Relaxed structures: Fm-3m LiF(100) on P63/mmc WS2(0001)

8 cells of LiF(100) on 7 of WS2(0001), with [01-1] along [1-100]; the film is strained by −1.2% and −2.2% in the plane and +1.4% along its normal. The learned potential PET-MAD placed the film on the substrate, for up to three pairs of terminations. DFT then relaxed up to 6 Å on each side of the interface, with the rest of the substrate held and the rest of the film rigid, and the same atoms of each slab alone.

The interface (72 F, 72 Li, 56 S and 28 W atoms), relaxed in r2SCAN+rVV10:
228
Lattice="0 5.4861 0 -11.0859 -2.7431 0 0 0 53.76" pbc="T T F"
S -9.501 -1.83 6.551
S -11.085 0.913 6.551
S -7.917 0.913 6.551
S -4.75 0.913 6.551
S -1.583 0.913 6.551
S -6.334 3.656 6.551
S -3.166 3.656 6.551
W -7.919 -0.916 8.112
W -4.752 -0.916 8.112
W -9.503 1.827 8.112
W -6.335 1.827 8.112
W -3.168 1.827 8.112
W -0.001 1.827 8.112
W -1.584 4.57 8.112
S -9.502 -1.829 9.675
S -7.918 0.914 9.675
S -4.751 0.914 9.675
S -1.584 0.914 9.675
S -6.335 3.657 9.675
S -3.167 3.657 9.675
S 0 3.657 9.675
S -7.918 -0.914 12.727
S -4.751 -0.914 12.727
S -9.502 1.829 12.727
S -6.335 1.829 12.727
S -3.167 1.829 12.727
S 0 1.829 12.727
S -1.584 4.572 12.727
W -9.502 -1.829 14.289
W -7.918 0.914 14.289
W -4.751 0.914 14.289
W -1.584 0.914 14.289
W -6.335 3.657 14.289
W -3.167 3.657 14.289
W 0 3.657 14.289
S -7.918 -0.914 15.851
S -4.751 -0.914 15.851
S -9.502 1.829 15.851
S -6.335 1.829 15.851
S -3.167 1.829 15.851
S 0 1.829 15.851
S -1.584 4.572 15.851
S -9.502 -1.829 18.937
S -7.918 0.914 18.937
S -4.751 0.914 18.937
S -1.584 0.914 18.937
S -6.335 3.657 18.937
S -3.167 3.657 18.937
S 0 3.657 18.937
W -7.918 -0.914 20.499
W -4.751 -0.914 20.499
W -9.502 1.829 20.499
W -6.335 1.829 20.499
W -3.167 1.829 20.499
W 0 1.829 20.499
W -1.584 4.572 20.499
S -9.502 -1.829 22.061
S -7.918 0.914 22.061
S -4.751 0.914 22.061
S -1.584 0.914 22.061
S -6.335 3.657 22.061
S -3.167 3.657 22.061
S 0 3.657 22.061
S -9.498 0 25.103
S -6.331 0 25.103
S -3.164 0 25.103
S -11.083 2.743 25.103
S -7.916 2.743 25.103
S -4.748 2.742 25.103
S -1.58 2.742 25.103
W -11.081 -0.915 26.663
W -7.913 -0.915 26.663
W -4.747 -0.914 26.662
W -9.5 1.828 26.663
W -6.333 1.828 26.664
W -3.164 1.828 26.664
W -1.58 4.572 26.662
S -9.493 0 28.224
S -6.327 -0.001 28.225
S -3.164 -0.002 28.226
S -7.92 2.744 28.224
S -4.75 2.745 28.221
S -1.577 2.745 28.221
S -0.001 5.485 28.225
F -10.107 -1.399 31.091
F -7.336 -1.396 31.093
Li -8.728 -0.027 31.135
Li -5.955 -0.027 31.129
Li -3.18 -0.026 31.123
Li -0.404 -0.028 31.129
F -10.109 1.347 31.092
F -7.337 1.344 31.091
F -4.565 1.343 31.09
F -1.794 1.343 31.09
Li -8.718 2.716 31.135
Li -5.948 2.717 31.142
Li -3.179 2.717 31.145
Li -0.411 2.716 31.142
F -4.565 4.093 31.095
F -1.794 4.092 31.095
Li -10.108 -1.4 33.098
Li -7.337 -1.397 33.097
F -8.724 -0.026 33.112
F -5.952 -0.025 33.113
F -3.18 -0.025 33.114
F -0.407 -0.026 33.113
Li -10.109 1.346 33.099
Li -7.337 1.344 33.097
Li -4.566 1.343 33.097
Li -1.795 1.342 33.096
F -8.722 2.717 33.112
F -5.95 2.717 33.112
F -3.18 2.717 33.111
F -0.409 2.717 33.111
Li -4.564 4.091 33.098
Li -1.795 4.09 33.096
F -10.108 -1.398 35.12
F -7.337 -1.397 35.12
Li -8.723 -0.027 35.115
Li -5.952 -0.026 35.116
Li -3.18 -0.025 35.115
Li -0.409 -0.026 35.115
F -10.109 1.346 35.119
F -7.337 1.346 35.12
F -4.566 1.346 35.12
F -1.794 1.346 35.12
Li -8.723 2.716 35.119
Li -5.952 2.718 35.115
Li -3.18 2.717 35.118
Li -0.41 2.717 35.117
F -4.566 4.089 35.119
F -1.794 4.089 35.12
Li -10.109 -1.397 37.129
Li -7.337 -1.397 37.129
F -8.723 -0.026 37.129
F -5.951 -0.025 37.129
F -3.18 -0.026 37.129
F -0.408 -0.025 37.129
Li -10.109 1.346 37.129
Li -7.337 1.346 37.129
Li -4.566 1.346 37.129
Li -1.794 1.346 37.129
F -8.723 2.717 37.129
F -5.951 2.717 37.129
F -3.18 2.717 37.129
F -0.408 2.717 37.129
Li -4.566 4.089 37.129
Li -1.794 4.089 37.129
F -10.109 -1.397 39.14
F -7.337 -1.397 39.14
Li -8.723 -0.026 39.14
Li -5.951 -0.025 39.14
Li -3.18 -0.026 39.14
Li -0.408 -0.025 39.14
F -10.109 1.346 39.14
F -7.337 1.346 39.14
F -4.566 1.346 39.14
F -1.794 1.346 39.14
Li -8.723 2.717 39.14
Li -5.951 2.717 39.14
Li -3.18 2.717 39.14
Li -0.408 2.717 39.14
F -4.566 4.089 39.14
F -1.794 4.089 39.14
Li -10.109 -1.397 41.151
Li -7.337 -1.397 41.151
F -8.723 -0.026 41.151
F -5.951 -0.025 41.151
F -3.18 -0.026 41.151
F -0.408 -0.025 41.151
Li -10.109 1.346 41.151
Li -7.337 1.346 41.151
Li -4.566 1.346 41.151
Li -1.794 1.346 41.151
F -8.723 2.717 41.151
F -5.951 2.717 41.151
F -3.18 2.717 41.151
F -0.408 2.717 41.151
Li -4.566 4.089 41.151
Li -1.794 4.089 41.151
F -10.109 -1.397 43.161
F -7.337 -1.397 43.161
Li -8.723 -0.026 43.161
Li -5.951 -0.025 43.161
Li -3.18 -0.026 43.161
Li -0.408 -0.025 43.161
F -10.109 1.346 43.161
F -7.337 1.346 43.161
F -4.566 1.346 43.161
F -1.794 1.346 43.161
Li -8.723 2.717 43.161
Li -5.951 2.717 43.161
Li -3.18 2.717 43.161
Li -0.408 2.717 43.161
F -4.566 4.089 43.161
F -1.794 4.089 43.161
Li -10.105 -1.396 45.184
Li -7.334 -1.396 45.184
F -8.72 -0.026 45.176
F -5.949 -0.026 45.176
F -3.177 -0.026 45.176
F -0.406 -0.026 45.176
Li -10.105 1.347 45.184
Li -7.334 1.347 45.184
Li -4.562 1.347 45.184
Li -1.791 1.347 45.184
F -8.72 2.717 45.176
F -5.949 2.717 45.176
F -3.177 2.717 45.176
F -0.406 2.717 45.176
Li -4.562 4.09 45.184
Li -1.791 4.09 45.184
Li -8.721 -0.028 47.14
Li -5.949 -0.028 47.14
Li -3.178 -0.028 47.14
Li -0.406 -0.028 47.14
Li -8.721 2.715 47.14
Li -5.949 2.715 47.14
Li -3.178 2.715 47.14
Li -0.406 2.715 47.14
F -10.104 -1.397 47.223
F -7.332 -1.397 47.223
F -10.104 1.346 47.223
F -7.332 1.346 47.223
F -4.561 1.346 47.223
F -1.79 1.346 47.223
F -4.561 4.089 47.223
F -1.79 4.089 47.223

The strained slab of Fm-3m LiF(100) alone (72 F and 72 Li atoms), relaxed in r2SCAN+rVV10:
144
Lattice="0 5.4861 0 -11.0859 -2.7431 0 0 0 30.24" pbc="T T F"
F -10.109 -1.399 7.05
F -7.338 -1.399 7.05
F -10.109 1.344 7.049
F -7.337 1.345 7.05
F -1.795 1.344 7.05
F -4.566 4.088 7.05
F -1.794 4.087 7.049
Li -8.723 -0.027 7.108
Li -5.952 -0.027 7.109
Li -3.18 -0.028 7.108
Li -0.409 -0.028 7.108
F -4.566 1.344 7.05
Li -8.723 2.716 7.108
Li -5.952 2.716 7.109
Li -3.18 2.716 7.108
Li -0.409 2.716 7.108
Li -10.11 -1.399 9.071
Li -7.339 -1.398 9.076
F -8.724 -0.026 9.085
F -5.952 -0.026 9.085
F -3.18 -0.026 9.085
F -0.409 -0.026 9.085
Li -10.11 1.345 9.074
Li -7.338 1.346 9.074
Li -4.567 1.345 9.073
Li -1.795 1.345 9.074
F -8.723 2.717 9.085
F -5.952 2.717 9.085
F -3.18 2.717 9.085
F -0.409 2.717 9.085
Li -4.566 4.088 9.074
Li -1.795 4.088 9.076
F -10.11 -1.397 11.098
F -7.338 -1.397 11.097
Li -8.725 -0.025 11.097
Li -5.953 -0.025 11.098
Li -3.182 -0.025 11.098
Li -0.41 -0.025 11.097
F -10.11 1.346 11.097
F -7.338 1.346 11.097
F -4.567 1.346 11.097
F -1.795 1.346 11.097
Li -8.725 2.718 11.099
Li -5.953 2.717 11.097
Li -3.182 2.717 11.098
Li -0.409 2.717 11.099
F -4.567 4.089 11.097
F -1.795 4.089 11.097
Li -10.111 -1.395 13.111
Li -7.339 -1.395 13.111
F -8.725 -0.024 13.111
F -5.953 -0.024 13.111
F -3.182 -0.024 13.111
F -0.41 -0.024 13.111
Li -10.111 1.348 13.111
Li -7.339 1.348 13.111
Li -4.568 1.348 13.111
Li -1.796 1.348 13.111
F -8.725 2.719 13.111
F -5.953 2.719 13.111
F -3.182 2.719 13.111
F -0.41 2.719 13.111
Li -4.568 4.091 13.111
Li -1.796 4.091 13.111
F -10.111 -1.395 15.121
F -7.339 -1.395 15.121
Li -8.725 -0.024 15.121
Li -5.953 -0.024 15.121
Li -3.182 -0.024 15.121
Li -0.41 -0.024 15.121
F -10.111 1.348 15.121
F -7.339 1.348 15.121
F -4.568 1.348 15.121
F -1.796 1.348 15.121
Li -8.725 2.719 15.121
Li -5.953 2.719 15.121
Li -3.182 2.719 15.121
Li -0.41 2.719 15.121
F -4.568 4.091 15.121
F -1.796 4.091 15.121
Li -10.111 -1.395 17.132
Li -7.339 -1.395 17.132
F -8.725 -0.024 17.132
F -5.953 -0.024 17.132
F -3.182 -0.024 17.132
F -0.41 -0.024 17.132
Li -10.111 1.348 17.132
Li -7.339 1.348 17.132
Li -4.568 1.348 17.132
Li -1.796 1.348 17.132
F -8.725 2.719 17.132
F -5.953 2.719 17.132
F -3.182 2.719 17.132
F -0.41 2.719 17.132
Li -4.568 4.091 17.132
Li -1.796 4.091 17.132
F -10.111 -1.395 19.143
F -7.339 -1.395 19.143
Li -8.725 -0.024 19.143
Li -5.953 -0.024 19.143
Li -3.182 -0.024 19.143
Li -0.41 -0.024 19.143
F -10.111 1.348 19.143
F -7.339 1.348 19.143
F -4.568 1.348 19.143
F -1.796 1.348 19.143
Li -8.725 2.719 19.143
Li -5.953 2.719 19.143
Li -3.182 2.719 19.143
Li -0.41 2.719 19.143
F -4.568 4.091 19.143
F -1.796 4.091 19.143
Li -10.107 -1.395 21.165
Li -7.336 -1.395 21.165
F -8.722 -0.024 21.157
F -5.951 -0.024 21.157
F -3.179 -0.024 21.157
F -0.408 -0.024 21.157
Li -10.107 1.348 21.165
Li -7.336 1.348 21.165
Li -4.564 1.348 21.165
Li -1.793 1.348 21.165
F -8.722 2.719 21.157
F -5.951 2.719 21.157
F -3.179 2.719 21.157
F -0.408 2.719 21.157
Li -4.564 4.091 21.165
Li -1.793 4.091 21.165
Li -8.723 -0.026 23.122
Li -5.951 -0.026 23.122
Li -3.18 -0.026 23.122
Li -0.408 -0.026 23.122
Li -8.723 2.717 23.122
Li -5.951 2.717 23.122
Li -3.18 2.717 23.122
Li -0.408 2.717 23.122
F -10.106 -1.396 23.204
F -7.335 -1.396 23.204
F -10.106 1.347 23.204
F -7.335 1.347 23.204
F -4.563 1.347 23.204
F -1.792 1.347 23.204
F -4.563 4.09 23.204
F -1.792 4.09 23.204
